Relaxed structures from a DFT study of these cases:
- BCl3 adsorbed on Si0.5Ge0.5(100)-(2×1), with one Cl on each dimer atom
- the reaction BCl3 → BCl2* + Cl* (with further changes of bonds, opening one of the surface's Si-Ge bonds) on Si0.5Ge0.5(100)-(2×1), with one Cl on each dimer atom

They can include metastable forms and reference structures, such as a clean host or a free molecule. Learned potentials proposed many of the starting structures, and made any amorphous part.

A slab (BCl11Ge28H16Si28), relaxed in r2SCAN+rVV10 with the first 32 atoms held:
84
Lattice="11.0667 0 0 0 11.0667 0 0 0 30" pbc="T T F"
H 3.596 0.844 6.008
H 9.13 0.837 6.006
H 4.704 1.918 6.013
H 10.255 1.961 6.027
H 0.814 3.578 6.035
H 6.37 3.603 6.013
H 1.926 4.693 6.019
H 7.489 4.716 6.039
H 9.122 6.337 6.039
H 3.593 6.368 6
H 4.722 7.494 6.027
H 10.248 7.492 6.04
H 0.82 9.111 6.042
H 6.348 9.117 6.04
H 1.931 10.231 6.012
H 7.464 10.232 6.009
Ge 2.767 0 6.954
Ge 8.3 0 6.954
Si 0 2.767 6.954
Ge 5.533 2.767 6.954
Ge 2.767 5.533 6.954
Si 8.3 5.533 6.954
Si 0 8.3 6.954
Si 5.533 8.3 6.954
Si 1.383 1.383 8.337
Ge 6.917 1.383 8.337
Si 4.15 4.15 8.337
Ge 9.683 4.15 8.337
Si 1.383 6.917 8.337
Si 6.917 6.917 8.337
Ge 4.15 9.683 8.337
Ge 9.683 9.683 8.337
Si 2.725 2.804 9.668
Si 0.048 5.513 9.697
Ge 5.536 5.533 9.717
Ge 2.753 8.28 9.734
Si 8.258 8.301 9.682
Si 5.546 11.048 9.71
Ge 0.001 0.044 9.757
Ge 8.331 2.742 9.779
Ge 4.114 1.383 10.989
Ge 9.66 6.897 10.985
Si 1.366 4.125 11.121
Si 6.936 4.161 11.06
Si 1.402 9.703 11.058
Si 9.715 1.401 11.216
Ge 4.162 6.922 11.208
Ge 6.904 9.665 11.156
Ge 5.537 2.774 12.371
Si 8.28 5.538 12.369
Ge 11.057 8.321 12.361
Si 2.769 11.056 12.378
Si 0.035 2.766 12.566
Ge 2.729 5.491 12.591
Si 5.536 8.307 12.628
Ge 8.337 11.062 12.612
Si 1.433 1.295 13.828
Si 6.968 6.843 13.838
Si 4.104 9.768 13.849
Ge 6.834 1.415 13.93
Ge 4.219 4.1 13.937
Ge 9.653 4.229 13.86
Ge 1.294 6.964 13.917
Si 9.776 9.63 13.887
Si 5.014 0.446 15.131
Ge 3.269 2.183 15.114
Ge 7.762 3.326 15.134
Si 6.041 5.096 15.126
Si 10.548 6.036 15.146
Ge 8.812 7.78 15.069
Ge 2.248 8.878 15.093
Si 0.48 10.605 15.083
Cl 11.043 0.052 17
Cl 5.572 5.63 17.045
Cl 2.714 2.684 17.142
Cl 11.009 5.535 17.071
Cl 2.764 8.387 17.136
Cl 8.202 8.362 17.066
Cl 5.491 11.008 17.055
Cl 8.278 2.855 17.179
Cl 11.06 8.22 19.655
Cl 8.868 6.194 20.094
B 9.418 7.845 20.091
Cl 8.329 9.126 20.548

A slab (BCl11Ge28H16Si28), relaxed in r2SCAN+rVV10 with the first 32 atoms held:
84
Lattice="11.0667 0 0 0 11.0667 0 0 0 30" pbc="T T F"
H 3.596 0.844 6.008
H 9.13 0.837 6.006
H 4.704 1.918 6.013
H 10.255 1.961 6.027
H 0.814 3.578 6.035
H 6.37 3.603 6.013
H 1.926 4.693 6.019
H 7.489 4.716 6.039
H 9.122 6.337 6.039
H 3.593 6.368 6
H 4.722 7.494 6.027
H 10.248 7.492 6.04
H 0.82 9.111 6.042
H 6.348 9.117 6.04
H 1.931 10.231 6.012
H 7.464 10.232 6.009
Ge 2.767 0 6.954
Ge 8.3 0 6.954
Si 0 2.767 6.954
Ge 5.533 2.767 6.954
Ge 2.767 5.533 6.954
Si 8.3 5.533 6.954
Si 0 8.3 6.954
Si 5.533 8.3 6.954
Si 1.383 1.383 8.337
Ge 6.917 1.383 8.337
Si 4.15 4.15 8.337
Ge 9.683 4.15 8.337
Si 1.383 6.917 8.337
Si 6.917 6.917 8.337
Ge 4.15 9.683 8.337
Ge 9.683 9.683 8.337
Si 2.726 2.804 9.669
Si 0.048 5.513 9.697
Ge 5.536 5.533 9.717
Ge 2.753 8.28 9.735
Si 8.258 8.302 9.681
Si 5.545 11.049 9.71
Ge 0.001 0.044 9.756
Ge 8.331 2.742 9.779
Ge 4.114 1.383 10.991
Ge 9.66 6.897 10.985
Si 1.367 4.125 11.121
Si 6.935 4.161 11.06
Si 1.402 9.703 11.057
Si 9.715 1.401 11.215
Ge 4.163 6.922 11.208
Ge 6.904 9.665 11.156
Ge 5.537 2.774 12.372
Si 8.28 5.538 12.369
Ge 11.056 8.322 12.359
Si 2.769 11.055 12.379
Si 0.035 2.765 12.566
Ge 2.73 5.491 12.59
Si 5.536 8.307 12.629
Ge 8.336 11.062 12.612
Si 1.432 1.295 13.828
Si 6.969 6.843 13.839
Ge 6.834 1.415 13.931
Ge 4.219 4.101 13.938
Ge 9.652 4.229 13.858
Ge 1.295 6.966 13.912
Si 9.776 9.629 13.886
Si 4.104 9.767 13.852
Si 5.014 0.446 15.132
Ge 3.269 2.183 15.114
Ge 7.763 3.327 15.133
Si 6.041 5.097 15.127
Si 10.552 6.034 15.142
Ge 8.814 7.779 15.071
Ge 2.246 8.876 15.095
Si 0.479 10.604 15.082
Cl 11.042 0.047 17
Cl 5.577 5.633 17.046
Cl 2.716 2.681 17.144
Cl 11.031 5.524 17.06
Cl 2.741 8.386 17.143
Cl 8.203 8.373 17.064
Cl 5.488 11.007 17.057
Cl 8.28 2.856 17.179
Cl 8.646 5.804 19.85
Cl 10.766 7.955 19.843
B 9.115 7.462 20.095
Cl 7.933 8.628 20.625

A slab (BCl11Ge28H16Si28), relaxed in r2SCAN+rVV10 with the first 32 atoms held:
84
Lattice="11.0667 0 0 0 11.0667 0 0 0 30" pbc="T T F"
H 3.596 0.844 6.008
H 9.13 0.837 6.006
H 4.704 1.918 6.013
H 10.255 1.961 6.027
H 0.814 3.578 6.035
H 6.37 3.603 6.013
H 1.926 4.693 6.019
H 7.489 4.716 6.039
H 9.122 6.337 6.039
H 3.593 6.368 6
H 4.722 7.494 6.027
H 10.248 7.492 6.04
H 0.82 9.111 6.042
H 6.348 9.117 6.04
H 1.931 10.231 6.012
H 7.464 10.232 6.009
Ge 2.767 0 6.954
Ge 8.3 0 6.954
Si 0 2.767 6.954
Ge 5.533 2.767 6.954
Ge 2.767 5.533 6.954
Si 8.3 5.533 6.954
Si 0 8.3 6.954
Si 5.533 8.3 6.954
Si 1.383 1.383 8.337
Ge 6.917 1.383 8.337
Si 4.15 4.15 8.337
Ge 9.683 4.15 8.337
Si 1.383 6.917 8.337
Si 6.917 6.917 8.337
Ge 4.15 9.683 8.337
Ge 9.683 9.683 8.337
Si 2.725 2.805 9.668
Si 0.047 5.514 9.697
Ge 5.536 5.533 9.718
Ge 2.752 8.28 9.735
Si 8.259 8.301 9.682
Si 5.546 11.048 9.709
Ge 0.002 0.043 9.758
Ge 8.331 2.742 9.778
Ge 4.115 1.383 10.986
Ge 9.66 6.896 10.987
Si 1.366 4.127 11.121
Si 6.937 4.161 11.06
Si 1.401 9.701 11.06
Si 9.715 1.402 11.215
Ge 4.161 6.923 11.208
Ge 6.904 9.665 11.155
Ge 5.537 2.774 12.368
Si 8.281 5.536 12.373
Ge 11.055 8.319 12.365
Si 2.772 11.055 12.375
Si 0.035 2.768 12.566
Ge 2.728 5.492 12.592
Si 5.534 8.307 12.627
Ge 8.336 11.063 12.61
Si 1.437 1.298 13.82
Si 6.966 6.842 13.838
Si 4.104 9.768 13.85
Ge 6.832 1.415 13.927
Ge 4.22 4.099 13.934
Ge 9.654 4.229 13.868
Ge 1.294 6.965 13.924
Si 9.774 9.633 13.888
Si 5.016 0.446 15.132
Ge 3.27 2.182 15.112
Ge 7.761 3.323 15.135
Si 6.039 5.094 15.125
Ge 8.808 7.783 15.069
Ge 2.246 8.883 15.095
Si 0.48 10.612 15.075
Si 10.544 6.042 15.154
Cl 11.034 0.082 16.981
Cl 5.553 5.625 17.04
Cl 2.71 2.689 17.138
Cl 10.987 5.567 17.092
Cl 8.187 8.325 17.073
Cl 2.761 8.4 17.141
Cl 5.504 11.009 17.053
Cl 8.273 2.835 17.178
Cl 11.036 8.613 19.686
Cl 8.849 10.684 19.864
B 9.397 9.043 20.075
Cl 8.303 7.84 20.696

A slab (BCl11Ge28H16Si28), relaxed in r2SCAN+rVV10 with the first 32 atoms held:
84
Lattice="11.0667 0 0 0 11.0667 0 0 0 30" pbc="T T F"
H 3.596 0.844 6.008
H 9.13 0.837 6.006
H 4.704 1.918 6.013
H 10.255 1.961 6.027
H 0.814 3.578 6.035
H 6.37 3.603 6.013
H 1.926 4.693 6.019
H 7.489 4.716 6.039
H 9.122 6.337 6.039
H 3.593 6.368 6
H 4.722 7.494 6.027
H 10.248 7.492 6.04
H 0.82 9.111 6.042
H 6.348 9.117 6.04
H 1.931 10.231 6.012
H 7.464 10.232 6.009
Ge 2.767 0 6.954
Ge 8.3 0 6.954
Si 0 2.767 6.954
Ge 5.533 2.767 6.954
Ge 2.767 5.533 6.954
Si 8.3 5.533 6.954
Si 0 8.3 6.954
Si 5.533 8.3 6.954
Si 1.383 1.383 8.337
Ge 6.917 1.383 8.337
Si 4.15 4.15 8.337
Ge 9.683 4.15 8.337
Si 1.383 6.917 8.337
Si 6.917 6.917 8.337
Ge 4.15 9.683 8.337
Ge 9.683 9.683 8.337
Si 2.724 2.804 9.667
Si 0.047 5.514 9.697
Ge 5.536 5.534 9.717
Ge 2.752 8.282 9.736
Si 8.259 8.302 9.681
Si 5.546 11.047 9.709
Ge 0.003 0.042 9.758
Ge 8.332 2.743 9.779
Ge 4.112 1.38 10.984
Ge 9.662 6.9 10.985
Si 1.366 4.126 11.12
Si 6.937 4.164 11.059
Si 1.401 9.702 11.064
Si 9.716 1.4 11.216
Ge 4.163 6.923 11.209
Ge 6.905 9.664 11.156
Ge 5.535 2.773 12.36
Si 8.281 5.543 12.369
Ge 11.054 8.32 12.37
Si 2.771 11.057 12.38
Si 0.036 2.765 12.564
Ge 2.727 5.492 12.59
Si 5.538 8.308 12.63
Ge 8.339 11.059 12.612
Si 1.434 1.297 13.829
Si 6.972 6.846 13.843
Ge 6.83 1.414 13.916
Ge 4.22 4.096 13.926
Ge 9.655 4.232 13.853
Ge 1.295 6.961 13.924
Si 9.772 9.628 13.899
Si 4.106 9.769 13.852
Si 5.017 0.449 15.131
Ge 3.272 2.185 15.114
Ge 7.761 3.325 15.113
Si 6.036 5.096 15.117
Ge 8.811 7.778 15.09
Ge 2.25 8.878 15.096
Si 0.482 10.608 15.083
Si 10.546 6.033 15.151
Cl 11.057 0.065 17
Cl 5.538 5.638 17.023
Cl 2.734 2.696 17.146
Cl 8.322 2.792 17.135
Cl 10.988 5.531 17.082
Cl 8.249 8.305 17.112
Cl 2.758 8.398 17.142
Cl 5.506 11.025 17.055
Cl 5.729 3.3 19.883
Cl 7.866 5.432 19.861
B 7.381 3.784 20.141
Cl 8.547 2.62 20.708

A slab (BCl11Ge28H16Si28), relaxed in r2SCAN+rVV10 with the first 32 atoms held:
84
Lattice="11.0667 0 0 0 11.0667 0 0 0 30" pbc="T T F"
H 3.596 0.844 6.008
H 9.13 0.837 6.006
H 4.704 1.918 6.013
H 10.255 1.961 6.027
H 0.814 3.578 6.035
H 6.37 3.603 6.013
H 1.926 4.693 6.019
H 7.489 4.716 6.039
H 9.122 6.337 6.039
H 3.593 6.368 6
H 4.722 7.494 6.027
H 10.248 7.492 6.04
H 0.82 9.111 6.042
H 6.348 9.117 6.04
H 1.931 10.231 6.012
H 7.464 10.232 6.009
Ge 2.767 0 6.954
Ge 8.3 0 6.954
Si 0 2.767 6.954
Ge 5.533 2.767 6.954
Ge 2.767 5.533 6.954
Si 8.3 5.533 6.954
Si 0 8.3 6.954
Si 5.533 8.3 6.954
Si 1.383 1.383 8.337
Ge 6.917 1.383 8.337
Si 4.15 4.15 8.337
Ge 9.683 4.15 8.337
Si 1.383 6.917 8.337
Si 6.917 6.917 8.337
Ge 4.15 9.683 8.337
Ge 9.683 9.683 8.337
Si 2.725 2.805 9.668
Si 0.047 5.514 9.697
Ge 5.536 5.533 9.718
Ge 2.752 8.28 9.735
Si 8.259 8.301 9.682
Si 5.546 11.048 9.709
Ge 0.002 0.043 9.758
Ge 8.331 2.742 9.778
Ge 4.115 1.382 10.986
Ge 9.66 6.897 10.987
Si 1.366 4.128 11.121
Si 6.937 4.161 11.06
Si 1.4 9.701 11.06
Si 9.715 1.402 11.215
Ge 4.161 6.922 11.208
Ge 6.903 9.665 11.155
Ge 5.536 2.774 12.368
Si 8.281 5.536 12.372
Ge 11.054 8.32 12.366
Si 2.772 11.055 12.376
Si 0.035 2.769 12.565
Ge 2.728 5.492 12.592
Si 5.533 8.307 12.628
Ge 8.335 11.063 12.61
Si 1.437 1.299 13.82
Si 6.966 6.843 13.837
Ge 6.832 1.415 13.927
Ge 4.219 4.098 13.933
Ge 9.654 4.229 13.867
Ge 1.294 6.965 13.924
Si 9.772 9.633 13.889
Si 4.103 9.768 13.852
Si 5.017 0.446 15.133
Ge 3.27 2.182 15.113
Ge 7.76 3.325 15.134
Si 6.037 5.095 15.123
Ge 8.808 7.781 15.07
Ge 2.242 8.884 15.097
Si 0.478 10.614 15.072
Si 10.545 6.041 15.152
Cl 11.035 0.082 16.98
Cl 5.548 5.627 17.038
Cl 2.71 2.688 17.139
Cl 10.988 5.566 17.091
Cl 8.194 8.306 17.081
Cl 5.509 11.007 17.053
Cl 8.272 2.841 17.178
Cl 2.735 8.411 17.15
Cl 8.58 11.048 19.633
Cl 10.726 8.948 19.934
B 9.062 9.434 20.079
Cl 7.875 8.315 20.684

A slab (BCl11Ge28H16Si28), relaxed in r2SCAN+rVV10 with the first 32 atoms held:
84
Lattice="11.0667 0 0 0 11.0667 0 0 0 30" pbc="T T F"
H 3.596 0.844 6.008
H 9.13 0.837 6.006
H 4.704 1.918 6.013
H 10.255 1.961 6.027
H 0.814 3.578 6.035
H 6.37 3.603 6.013
H 1.926 4.693 6.019
H 7.489 4.716 6.039
H 9.122 6.337 6.039
H 3.593 6.368 6
H 4.722 7.494 6.027
H 10.248 7.492 6.04
H 0.82 9.111 6.042
H 6.348 9.117 6.04
H 1.931 10.231 6.012
H 7.464 10.232 6.009
Ge 2.767 0 6.954
Ge 8.3 0 6.954
Si 0 2.767 6.954
Ge 5.533 2.767 6.954
Ge 2.767 5.533 6.954
Si 8.3 5.533 6.954
Si 0 8.3 6.954
Si 5.533 8.3 6.954
Si 1.383 1.383 8.337
Ge 6.917 1.383 8.337
Si 4.15 4.15 8.337
Ge 9.683 4.15 8.337
Si 1.383 6.917 8.337
Si 6.917 6.917 8.337
Ge 4.15 9.683 8.337
Ge 9.683 9.683 8.337
Si 2.725 2.805 9.668
Si 0.047 5.513 9.697
Ge 5.536 5.533 9.717
Ge 2.753 8.28 9.734
Si 8.259 8.301 9.682
Si 5.546 11.048 9.71
Ge 0.002 0.043 9.757
Ge 8.331 2.742 9.778
Ge 4.114 1.384 10.987
Ge 9.66 6.897 10.987
Si 1.366 4.126 11.122
Si 6.937 4.161 11.06
Si 1.401 9.701 11.059
Si 9.715 1.402 11.215
Ge 4.161 6.922 11.208
Ge 6.905 9.665 11.155
Ge 5.537 2.774 12.369
Si 8.281 5.536 12.372
Ge 11.056 8.32 12.364
Si 2.77 11.057 12.375
Si 0.035 2.766 12.567
Ge 2.728 5.491 12.592
Si 5.535 8.307 12.626
Ge 8.337 11.062 12.611
Si 1.434 1.295 13.826
Si 6.965 6.842 13.838
Si 4.104 9.769 13.846
Ge 6.833 1.414 13.927
Ge 4.22 4.099 13.935
Ge 9.654 4.229 13.865
Ge 1.294 6.963 13.922
Si 9.776 9.632 13.887
Si 5.015 0.446 15.131
Ge 3.27 2.182 15.113
Ge 7.762 3.323 15.133
Si 6.04 5.094 15.125
Ge 8.809 7.782 15.066
Ge 2.25 8.879 15.092
Si 0.48 10.607 15.083
Si 10.544 6.04 15.153
Cl 11.034 0.063 16.994
Cl 5.564 5.624 17.043
Cl 2.71 2.687 17.139
Cl 10.984 5.564 17.09
Cl 8.198 8.343 17.068
Cl 2.792 8.385 17.128
Cl 5.501 11.008 17.052
Cl 8.275 2.838 17.176
Cl 0.156 8.458 19.622
B 9.555 8.626 20.087
Cl 8.816 10.204 20.113
Cl 8.632 7.224 20.545
